Relaxed structures from a DFT study of interstitial Cu at the coherent twin boundary on (111) in ZnTe (F-43m)

They can include metastable forms and reference structures, such as a clean host or a free molecule. Learned potentials proposed many of the starting structures, and made any amorphous part.

A guest at one site (CuTe120Zn120, charge +1), relaxed in r2SCAN:
241
Lattice="12.9704 -7.4884 0 0 14.9769 0 0 0 35.3345" pbc="T T T"
Cu 2.161 1.249 1.711
Te 10.804 -3.741 2.627
Te 4.348 -0.013 2.644
Te 8.659 0.008 2.623
Te 12.958 0.007 2.623
Te 6.49 3.747 2.627
Te 10.809 3.731 2.623
Te 2.162 3.773 2.644
Te 4.336 7.496 2.623
Te 8.635 7.497 2.623
Te 12.945 7.475 2.645
Te 2.162 11.228 2.627
Te 6.484 11.22 2.623
Zn 8.651 -4.991 3.533
Zn 12.943 -4.976 3.546
Zn 10.81 -1.251 3.533
Zn 4.351 2.513 3.547
Zn 8.643 2.497 3.533
Zn 6.484 6.237 3.533
Zn 0.003 9.988 3.533
Zn 4.321 9.989 3.533
Zn 2.162 13.698 3.547
Zn 6.593 -1.309 3.567
Zn 10.7 6.178 3.567
Zn 2.162 6.366 3.567
Te 8.644 -4.989 6.168
Te 2.162 -1.245 6.173
Te 6.482 -1.245 6.182
Te 10.805 -1.246 6.168
Te 0.002 2.495 6.173
Te 4.321 2.496 6.173
Te 8.65 2.499 6.168
Te 2.162 6.237 6.182
Te 6.489 6.242 6.168
Te 10.812 6.243 6.182
Te 0.001 9.982 6.168
Te 4.323 9.982 6.168
Zn 10.803 -6.231 7.067
Zn 8.65 -2.497 7.072
Zn 12.959 -2.495 7.067
Zn 2.162 1.249 7.074
Zn 10.809 1.249 7.068
Zn 6.491 1.258 7.067
Zn 4.335 4.994 7.067
Zn 8.644 4.991 7.072
Zn 2.162 8.741 7.072
Zn 6.485 8.737 7.068
Zn 0.005 12.472 7.067
Zn 4.319 12.472 7.067
Te 10.809 -6.239 9.712
Te 4.323 -2.496 9.712
Te 8.647 -2.496 9.715
Te 2.162 1.249 9.716
Te 6.486 1.249 9.712
Te 10.809 1.249 9.713
Te 0 4.993 9.712
Te 4.324 4.993 9.712
Te 8.647 4.993 9.715
Te 2.162 8.737 9.715
Te 6.485 8.737 9.713
Te 0.001 12.481 9.712
Zn 8.646 -4.992 10.606
Zn 2.162 -1.249 10.606
Zn 6.485 -1.247 10.605
Zn 10.809 -1.247 10.606
Zn -0.001 2.497 10.606
Zn 4.325 2.497 10.606
Zn 8.648 2.496 10.606
Zn 2.162 6.241 10.604
Zn 6.485 6.242 10.606
Zn 10.809 6.241 10.605
Zn -0.001 9.985 10.606
Zn 4.324 9.985 10.606
Te 8.647 -4.992 13.243
Te 2.162 -1.248 13.242
Te 6.485 -1.248 13.242
Te 10.809 -1.248 13.243
Te 0 2.497 13.242
Te 4.324 2.497 13.243
Te 8.647 2.497 13.243
Te 2.162 6.241 13.242
Te 6.485 6.241 13.243
Te 10.809 6.241 13.242
Te 0 9.985 13.243
Te 4.324 9.985 13.243
Zn 6.486 -3.744 14.126
Zn 10.809 -3.744 14.127
Zn 0 0 14.126
Zn 4.324 0 14.126
Zn 8.647 0 14.126
Zn 2.162 3.745 14.126
Zn 6.486 3.745 14.127
Zn 10.809 3.745 14.127
Zn 0 7.489 14.126
Zn 4.324 7.489 14.126
Zn 8.647 7.489 14.127
Zn 2.162 11.233 14.127
Te 6.486 -3.744 16.769
Te 10.809 -3.744 16.769
Te 0 0 16.769
Te 4.324 0 16.769
Te 8.647 0 16.769
Te 2.162 3.745 16.769
Te 6.486 3.745 16.769
Te 10.809 3.745 16.769
Te 0.001 7.489 16.769
Te 4.324 7.489 16.769
Te 8.647 7.489 16.769
Te 2.162 11.233 16.769
Zn 10.809 -6.24 17.65
Zn 4.324 -2.496 17.65
Zn 2.162 1.249 17.65
Zn 6.485 1.248 17.65
Zn 10.809 1.248 17.649
Zn 0 4.993 17.65
Zn 6.486 8.737 17.649
Zn 8.647 -2.496 17.65
Zn 4.324 4.993 17.65
Zn 8.647 4.993 17.65
Zn 2.162 8.737 17.65
Zn 0 12.481 17.65
Te 10.809 -6.24 20.296
Te 4.324 -2.496 20.296
Te 8.647 -2.496 20.296
Te 2.162 1.249 20.296
Te 6.486 1.248 20.296
Te 10.809 1.249 20.295
Te 0.001 4.993 20.296
Te 4.324 4.993 20.296
Te 8.647 4.993 20.296
Te 2.162 8.737 20.296
Te 6.486 8.737 20.295
Te 0 12.481 20.296
Zn 8.647 -4.992 21.173
Zn 2.162 -1.248 21.173
Zn 6.486 -1.248 21.174
Zn 10.809 -1.247 21.173
Zn 0 2.497 21.173
Zn 4.324 2.497 21.173
Zn 8.647 2.496 21.173
Zn 2.162 6.241 21.174
Zn 6.486 6.241 21.173
Zn 10.809 6.241 21.174
Zn 0 9.985 21.173
Zn 4.324 9.985 21.173
Te 8.647 -4.992 23.822
Te 2.162 -1.248 23.823
Te 6.486 -1.248 23.823
Te 10.809 -1.247 23.822
Te 0 2.497 23.823
Te 4.324 2.497 23.823
Te 8.648 2.496 23.822
Te 2.162 6.241 23.823
Te 6.485 6.242 23.822
Te 10.809 6.241 23.823
Te 0 9.985 23.822
Te 4.324 9.985 23.822
Zn 6.486 -3.744 24.703
Zn 10.808 -3.743 24.7
Zn 0 0 24.702
Zn 4.324 0 24.702
Zn 8.647 0 24.703
Zn 2.162 3.745 24.702
Zn 6.486 3.745 24.7
Zn 10.809 3.745 24.703
Zn 0 7.489 24.703
Zn 4.324 7.489 24.703
Zn 8.647 7.489 24.703
Zn 2.162 11.232 24.7
Te 6.486 -3.744 27.367
Te 10.806 -3.742 27.364
Te 0 0 27.366
Te 4.325 0 27.366
Te 8.648 0.001 27.367
Te 2.162 3.746 27.366
Te 6.489 3.747 27.364
Te 10.809 3.744 27.367
Te 0 7.49 27.366
Te 4.324 7.49 27.367
Te 8.647 7.489 27.367
Te 2.162 11.23 27.364
Zn 8.647 -4.993 28.244
Zn 12.967 -4.989 28.232
Zn 6.487 -1.248 28.242
Zn 10.81 -1.246 28.244
Zn 4.328 2.499 28.232
Zn 8.648 2.496 28.245
Zn 2.162 6.243 28.242
Zn 6.485 6.242 28.245
Zn 10.808 6.24 28.242
Zn -0.001 9.986 28.244
Zn 4.325 9.986 28.244
Zn 2.162 13.725 28.232
Te 8.647 -4.993 30.899
Te 12.953 -4.981 30.893
Te 6.49 -1.25 30.897
Te 10.81 -1.247 30.898
Te 4.342 2.507 30.893
Te 8.647 2.496 30.899
Te 2.162 6.246 30.897
Te 6.485 6.242 30.899
Te 10.805 6.239 30.897
Te -0.001 9.986 30.898
Te 4.325 9.986 30.898
Te 2.162 13.709 30.893
Zn 2.162 1.249 31.617
Zn 4.337 -2.498 31.775
Zn 8.651 -2.498 31.772
Zn 6.494 1.239 31.775
Zn 10.809 1.249 31.774
Zn 0.004 5.006 31.775
Zn 4.32 5.006 31.775
Zn 8.643 4.991 31.773
Zn 12.958 4.99 31.775
Zn 2.162 8.742 31.772
Zn 6.486 8.737 31.774
Zn 10.8 8.728 31.775
Te 10.806 -6.235 34.431
Te 8.647 -2.495 34.427
Te 12.965 -2.495 34.431
Te 2.162 1.249 34.384
Te 10.809 1.249 34.429
Te 6.488 1.254 34.431
Te 4.329 4.993 34.431
Te 8.647 4.993 34.427
Te 2.162 8.737 34.427
Te 6.485 8.737 34.429
Te 0.003 12.476 34.431
Te 4.321 12.476 34.431
Zn 6.49 -3.744 35.305
Zn 10.803 -3.74 35.313
Zn 4.348 -0.013 35.295
Zn 8.65 -0.003 35.305
Zn 6.491 3.748 35.313
Zn 10.804 3.745 35.305
Zn 2.162 3.772 35.295
Zn 0.003 7.493 35.305
Zn 4.321 7.493 35.305
Zn 8.645 7.485 35.305
Zn 12.947 7.475 35.295
Zn 2.162 11.227 35.313

A guest at one site (CuTe120Zn120, charge +1), relaxed in r2SCAN:
241
Lattice="12.9704 -7.4884 0 0 14.9769 0 0 0 35.3345" pbc="T T T"
Te 10.801 -3.747 2.622
Te 4.317 -0.004 2.623
Te 8.64 -0.003 2.624
Te 12.964 -0.004 2.624
Te 2.155 3.74 2.623
Te 6.478 3.74 2.624
Te 10.802 3.741 2.624
Te 4.317 7.485 2.624
Te 8.64 7.485 2.624
Te 12.964 7.485 2.622
Te 2.155 11.227 2.622
Te 6.478 11.229 2.624
Zn 12.962 -4.995 3.493
Zn 6.479 -1.252 3.497
Zn 10.802 -1.252 3.497
Zn 4.317 2.492 3.496
Zn 8.64 2.493 3.497
Zn 12.964 2.492 3.498
Zn 2.155 6.237 3.497
Zn 6.479 6.237 3.497
Zn 10.802 6.237 3.498
Zn 4.317 9.981 3.497
Zn 8.64 9.981 3.498
Zn 2.155 13.723 3.493
Te 12.958 -4.994 6.147
Te 2.154 13.719 6.147
Te 6.478 -1.253 6.151
Te 10.801 -1.252 6.151
Te 4.315 2.491 6.153
Te 8.64 2.493 6.151
Te 12.962 2.491 6.151
Te 2.154 6.237 6.151
Te 6.479 6.236 6.151
Te 10.802 6.237 6.151
Te 4.316 9.98 6.151
Te 8.638 9.98 6.151
Zn 8.64 -2.501 7.029
Zn 12.963 -2.499 7.026
Zn 2.147 1.239 7.009
Zn 6.48 1.243 7.023
Zn 10.801 1.243 7.028
Zn 4.316 4.99 7.023
Zn 8.641 4.989 7.028
Zn 12.962 4.986 7.029
Zn 2.154 8.733 7.029
Zn 6.477 8.732 7.028
Zn 10.799 8.732 7.029
Zn 4.317 12.476 7.026
Te 8.638 -2.502 9.695
Te 12.959 -2.497 9.694
Te 2.118 1.223 9.681
Te 6.485 1.24 9.697
Te 10.797 1.243 9.694
Te 4.317 4.996 9.697
Te 8.645 4.991 9.695
Te 12.96 4.982 9.696
Te 2.153 8.732 9.695
Te 6.475 8.729 9.694
Te 10.795 8.733 9.696
Te 4.317 12.472 9.694
Zn 4.283 2.473 10.432
Zn 12.945 -4.986 10.572
Zn 6.475 -1.26 10.57
Zn 10.796 -1.25 10.575
Zn 8.647 2.503 10.579
Zn 12.959 2.487 10.575
Zn 2.147 6.238 10.57
Zn 6.491 6.237 10.579
Zn 10.806 6.239 10.58
Zn 4.316 9.975 10.575
Zn 8.633 9.979 10.575
Zn 2.154 13.704 10.572
Te 12.959 -4.994 13.229
Te 6.505 -1.253 13.228
Te 10.805 -1.248 13.227
Te 4.363 2.519 13.182
Te 8.658 2.498 13.231
Te 12.966 2.491 13.227
Te 6.492 6.249 13.231
Te 10.811 6.242 13.233
Te 2.167 6.26 13.228
Te 4.322 9.981 13.227
Te 8.64 9.983 13.227
Te 2.155 13.72 13.229
Zn 10.793 -3.738 14.103
Zn 4.344 -0.062 14.077
Zn 8.658 0.01 14.124
Zn 12.959 -0.001 14.112
Zn 10.816 3.749 14.119
Zn 2.118 3.792 14.077
Zn 6.533 3.772 14.13
Zn 4.338 7.493 14.124
Zn 8.655 7.493 14.119
Zn 12.966 7.486 14.118
Zn 2.159 11.216 14.103
Zn 6.479 11.223 14.112
Cu 3.316 1.915 15.475
Te 10.765 -3.767 16.753
Te 4.365 -0.043 16.808
Te 8.658 -0.001 16.769
Te 12.966 -0.004 16.762
Te 6.488 3.746 16.771
Te 10.803 3.743 16.766
Te 2.145 3.802 16.808
Te 4.328 7.499 16.769
Te 8.643 7.484 16.766
Te 12.962 7.484 16.769
Te 2.12 11.206 16.753
Te 6.48 11.231 16.762
Zn 8.628 -2.489 17.671
Zn 12.822 -2.46 17.691
Zn 2.122 1.225 17.717
Zn 6.533 1.267 17.684
Zn 10.812 1.255 17.667
Zn 4.364 5.025 17.684
Zn 8.655 4.997 17.669
Zn 12.952 4.988 17.673
Zn 2.158 8.717 17.671
Zn 6.493 8.736 17.667
Zn 10.796 8.723 17.673
Zn 4.28 12.334 17.691
Te 4.322 -2.494 20.31
Te 8.649 -2.498 20.305
Te 6.493 1.25 20.313
Te 10.811 1.248 20.304
Te 2.169 1.252 20.323
Te 0.001 4.99 20.31
Te 4.329 4.999 20.313
Te 8.647 4.992 20.306
Te 12.966 4.991 20.306
Te 2.161 8.74 20.305
Te 6.487 8.739 20.304
Te 10.806 8.733 20.306
Zn 12.959 -4.997 21.198
Zn 6.495 -1.249 21.196
Zn 10.805 -1.244 21.2
Zn 4.339 2.505 21.202
Zn 8.656 2.5 21.202
Zn 12.969 2.495 21.199
Zn 2.166 6.249 21.196
Zn 6.493 6.247 21.202
Zn 10.805 6.239 21.2
Zn 4.326 9.979 21.2
Zn 8.645 9.984 21.199
Zn 2.152 13.721 21.199
Te 8.646 -4.993 23.834
Te 6.483 -1.25 23.832
Te 2.16 -1.248 23.833
Te 10.807 -1.249 23.834
Te -0.001 2.495 23.833
Te 4.324 2.496 23.836
Te 8.647 2.496 23.836
Te 2.159 6.239 23.832
Te 6.485 6.241 23.836
Te 10.807 6.239 23.836
Te -0.001 9.984 23.834
Te 4.322 9.984 23.834
Zn 10.806 -3.745 24.727
Zn 4.322 -0.001 24.726
Zn 8.645 -0.001 24.726
Zn 12.968 0 24.727
Zn 2.16 3.744 24.726
Zn 6.486 3.745 24.728
Zn 10.808 3.744 24.729
Zn 4.321 7.487 24.726
Zn 8.646 7.488 24.729
Zn 12.967 7.487 24.727
Zn 2.16 11.231 24.727
Zn 6.484 11.231 24.727
Te 10.806 -3.746 27.375
Te 4.321 -0.001 27.374
Te 8.644 -0.002 27.374
Te 12.968 -0.001 27.375
Te 2.159 3.743 27.374
Te 6.483 3.743 27.376
Te 10.807 3.743 27.377
Te 4.32 7.487 27.374
Te 8.645 7.487 27.377
Te 12.968 7.487 27.375
Te 2.159 11.231 27.375
Te 6.483 11.231 27.375
Zn 12.968 -4.994 28.263
Zn 6.483 -1.25 28.263
Zn 10.806 -1.249 28.263
Zn 4.321 2.495 28.263
Zn 8.645 2.494 28.264
Zn 12.968 2.495 28.264
Zn 2.159 6.239 28.263
Zn 6.482 6.239 28.264
Zn 10.806 6.239 28.264
Zn 4.321 9.983 28.263
Zn 8.645 9.984 28.264
Zn 2.159 13.727 28.263
Te 12.967 -4.995 30.904
Te 6.481 -1.25 30.904
Te 10.805 -1.25 30.904
Te 4.319 2.494 30.904
Te 8.643 2.494 30.904
Te 12.967 2.494 30.904
Te 2.158 6.238 30.904
Te 6.481 6.238 30.904
Te 10.805 6.238 30.905
Te 4.32 9.982 30.904
Te 8.643 9.983 30.904
Te 2.158 13.727 30.904
Zn 8.643 -2.498 31.784
Zn 12.966 -2.498 31.784
Zn 2.158 1.246 31.784
Zn 6.481 1.246 31.784
Zn 10.805 1.246 31.785
Zn 4.32 4.99 31.784
Zn 8.643 4.99 31.785
Zn 12.967 4.99 31.784
Zn 2.158 8.734 31.784
Zn 6.481 8.734 31.785
Zn 10.805 8.734 31.784
Zn 4.319 12.478 31.784
Te 8.641 -2.499 34.43
Te 12.965 -2.499 34.431
Te 2.156 1.245 34.431
Te 6.48 1.245 34.431
Te 10.804 1.245 34.431
Te 4.318 4.989 34.431
Te 8.642 4.989 34.431
Te 12.965 4.989 34.431
Te 2.157 8.733 34.43
Te 6.48 8.734 34.431
Te 10.803 8.734 34.43
Te 4.318 12.478 34.431
Zn 10.803 -3.747 35.307
Zn 4.318 -0.003 35.308
Zn 8.642 -0.003 35.308
Zn 12.965 -0.003 35.308
Zn 2.157 3.741 35.308
Zn 6.48 3.741 35.308
Zn 10.803 3.741 35.308
Zn 4.318 7.485 35.308
Zn 8.642 7.485 35.308
Zn 12.965 7.485 35.307
Zn 2.156 11.229 35.307
Zn 6.48 11.23 35.308

A guest at one site (CuTe120Zn120, charge +1), relaxed in r2SCAN:
241
Lattice="12.9704 -7.4884 0 0 14.9769 0 0 0 35.3345" pbc="T T T"
Te 6.485 -3.744 2.623
Te 10.803 -3.744 2.628
Te 0 0 2.577
Te 4.327 0.005 2.628
Te 8.647 0 2.625
Te 2.168 3.745 2.628
Te 6.485 3.745 2.623
Te 10.812 3.739 2.628
Te 0 7.489 2.623
Te 4.324 7.489 2.625
Te 8.644 7.494 2.628
Te 2.159 11.228 2.628
Zn 8.641 -4.989 3.509
Zn 2.185 -1.261 3.49
Zn 6.488 -1.252 3.501
Zn 10.811 -1.243 3.501
Zn 0 2.524 3.49
Zn 4.329 2.5 3.509
Zn 8.642 2.496 3.501
Zn 2.16 6.245 3.501
Zn 6.483 6.237 3.501
Zn 10.785 6.227 3.49
Zn 0 9.978 3.509
Zn 4.328 9.985 3.501
Cu 0.001 0.001 5.237
Te 8.642 -4.989 6.157
Te 2.186 -1.262 6.174
Te 6.497 -1.24 6.154
Te 10.797 -1.241 6.154
Te 0 2.524 6.174
Te 4.329 2.499 6.157
Te 8.648 2.483 6.154
Te 2.174 6.247 6.153
Te 6.474 6.248 6.154
Te 10.786 6.227 6.174
Te 0 9.979 6.157
Te 4.323 9.971 6.154
Zn 10.78 -6.223 7.082
Zn 4.431 -2.557 7.102
Zn 8.649 -2.499 7.069
Zn 6.482 1.249 7.069
Zn 2.19 1.265 7.082
Zn 10.811 1.251 7.069
Zn 8.541 4.931 7.102
Zn 4.322 4.99 7.069
Zn 0 5.116 7.102
Zn 2.16 8.74 7.069
Zn 6.489 8.737 7.069
Zn 0 12.448 7.082
Te 10.808 -6.24 9.718
Te 4.324 -2.496 9.727
Te 8.647 -2.496 9.714
Te 2.162 1.249 9.717
Te 6.485 1.248 9.714
Te 10.809 1.249 9.714
Te 0 4.993 9.727
Te 4.323 4.992 9.714
Te 8.646 4.992 9.727
Te 2.162 8.737 9.714
Te 6.486 8.737 9.714
Te 0 12.48 9.718
Zn 8.642 -4.989 10.612
Zn 2.157 -1.245 10.612
Zn 6.492 -1.244 10.614
Zn 10.802 -1.244 10.614
Zn 0 2.491 10.612
Zn 4.329 2.499 10.612
Zn 8.646 2.489 10.614
Zn 2.168 6.245 10.614
Zn 6.479 6.244 10.614
Zn 10.813 6.243 10.612
Zn 0 9.979 10.612
Zn 4.324 9.977 10.614
Te 8.647 -4.992 13.246
Te 2.163 -1.248 13.245
Te 6.486 -1.248 13.247
Te 10.808 -1.247 13.247
Te 0 2.497 13.245
Te 4.323 2.496 13.246
Te 8.646 2.496 13.247
Te 2.162 6.241 13.247
Te 6.484 6.241 13.247
Te 10.808 6.24 13.245
Te 0 9.985 13.246
Te 4.324 9.984 13.247
Zn 6.486 -3.744 14.134
Zn 10.808 -3.743 14.134
Zn 0 0 14.132
Zn 4.325 0.001 14.134
Zn 8.647 0 14.136
Zn 2.163 3.745 14.134
Zn 6.485 3.744 14.134
Zn 10.808 3.743 14.134
Zn 0 7.489 14.134
Zn 4.323 7.489 14.136
Zn 8.646 7.489 14.134
Zn 2.162 11.232 14.134
Te 6.486 -3.744 16.773
Te 10.809 -3.744 16.772
Te 0 0 16.771
Te 4.323 0 16.772
Te 8.647 0 16.774
Te 2.161 3.744 16.772
Te 6.485 3.744 16.773
Te 10.809 3.745 16.772
Te 0 7.489 16.773
Te 4.324 7.489 16.774
Te 8.647 7.489 16.772
Te 2.162 11.233 16.772
Zn 10.809 -6.24 17.657
Zn 4.324 -2.496 17.657
Zn 8.647 -2.496 17.658
Zn 2.162 1.248 17.657
Zn 6.485 1.248 17.658
Zn 10.809 1.249 17.658
Zn 0 4.993 17.657
Zn 4.323 4.992 17.658
Zn 8.647 4.992 17.657
Zn 2.162 8.737 17.658
Zn 6.486 8.737 17.658
Zn 0 12.481 17.657
Te 10.809 -6.24 20.299
Te 4.324 -2.496 20.299
Te 8.647 -2.496 20.3
Te 2.162 1.248 20.299
Te 6.485 1.248 20.3
Te 10.809 1.249 20.3
Te 0 4.993 20.299
Te 4.323 4.992 20.3
Te 8.647 4.993 20.299
Te 2.162 8.737 20.3
Te 6.486 8.737 20.3
Te 0 12.481 20.299
Zn 8.647 -4.992 21.181
Zn 2.162 -1.248 21.18
Zn 6.485 -1.248 21.18
Zn 10.809 -1.248 21.18
Zn 0 2.496 21.18
Zn 4.323 2.496 21.181
Zn 8.647 2.496 21.18
Zn 2.162 6.241 21.18
Zn 6.485 6.241 21.18
Zn 10.809 6.241 21.18
Zn 0 9.985 21.181
Zn 4.324 9.985 21.18
Te 8.647 -4.992 23.826
Te 2.162 -1.248 23.826
Te 6.485 -1.248 23.826
Te 10.809 -1.248 23.826
Te 0 2.497 23.826
Te 4.323 2.497 23.826
Te 8.647 2.496 23.826
Te 2.162 6.241 23.826
Te 6.485 6.241 23.826
Te 10.809 6.241 23.826
Te 0 9.985 23.826
Te 4.323 9.985 23.826
Zn 6.485 -3.744 24.708
Zn 10.809 -3.744 24.709
Zn 0 0 24.709
Zn 4.323 0 24.709
Zn 8.647 0 24.709
Zn 2.162 3.745 24.709
Zn 6.485 3.745 24.708
Zn 10.808 3.745 24.709
Zn 0 7.489 24.708
Zn 4.323 7.489 24.709
Zn 8.647 7.489 24.709
Zn 2.162 11.233 24.709
Te 6.485 -3.743 27.368
Te 10.809 -3.743 27.369
Te 0 0 27.369
Te 4.324 0 27.369
Te 8.647 0 27.369
Te 2.162 3.745 27.369
Te 6.486 3.745 27.368
Te 10.809 3.745 27.369
Te 0 7.488 27.368
Te 4.324 7.489 27.369
Te 8.647 7.489 27.369
Te 2.162 11.233 27.369
Zn 8.646 -4.991 28.245
Zn 2.162 -1.248 28.246
Zn 6.486 -1.248 28.248
Zn 10.809 -1.247 28.248
Zn 0 2.497 28.246
Zn 4.325 2.497 28.245
Zn 8.647 2.496 28.248
Zn 2.162 6.241 28.248
Zn 6.485 6.241 28.248
Zn 10.809 6.241 28.246
Zn 0 9.984 28.245
Zn 4.324 9.985 28.248
Te 8.644 -4.99 30.896
Te 2.163 -1.248 30.899
Te 6.486 -1.248 30.899
Te 10.809 -1.247 30.899
Te 0 2.497 30.899
Te 4.327 2.499 30.896
Te 8.647 2.496 30.899
Te 2.162 6.241 30.899
Te 6.485 6.241 30.899
Te 10.808 6.24 30.899
Te 0 9.981 30.896
Te 4.324 9.985 30.899
Zn 10.805 -6.237 31.76
Zn 4.325 -2.497 31.77
Zn 8.648 -2.495 31.773
Zn 6.486 1.247 31.773
Zn 10.808 1.249 31.773
Zn 2.166 1.251 31.76
Zn 0 4.995 31.77
Zn 4.323 4.994 31.773
Zn 8.646 4.992 31.77
Zn 2.163 8.737 31.773
Zn 6.485 8.736 31.773
Zn 0 12.476 31.76
Te 10.791 -6.229 34.422
Te 4.328 -2.498 34.427
Te 8.648 -2.495 34.429
Te 6.486 1.247 34.429
Te 10.808 1.249 34.429
Te 2.18 1.259 34.422
Te 0 4.997 34.427
Te 4.323 4.993 34.429
Te 8.643 4.99 34.427
Te 2.163 8.737 34.429
Te 6.485 8.736 34.429
Te 0 12.46 34.422
Zn 0 0.001 35.146
Zn 6.489 -3.746 35.303
Zn 10.812 -3.731 35.306
Zn 4.333 -0.009 35.306
Zn 8.647 0 35.305
Zn 6.481 3.742 35.303
Zn 10.796 3.742 35.306
Zn 2.158 3.757 35.306
Zn 0 7.494 35.303
Zn 4.324 7.489 35.305
Zn 8.638 7.48 35.306
Zn 2.175 11.23 35.306
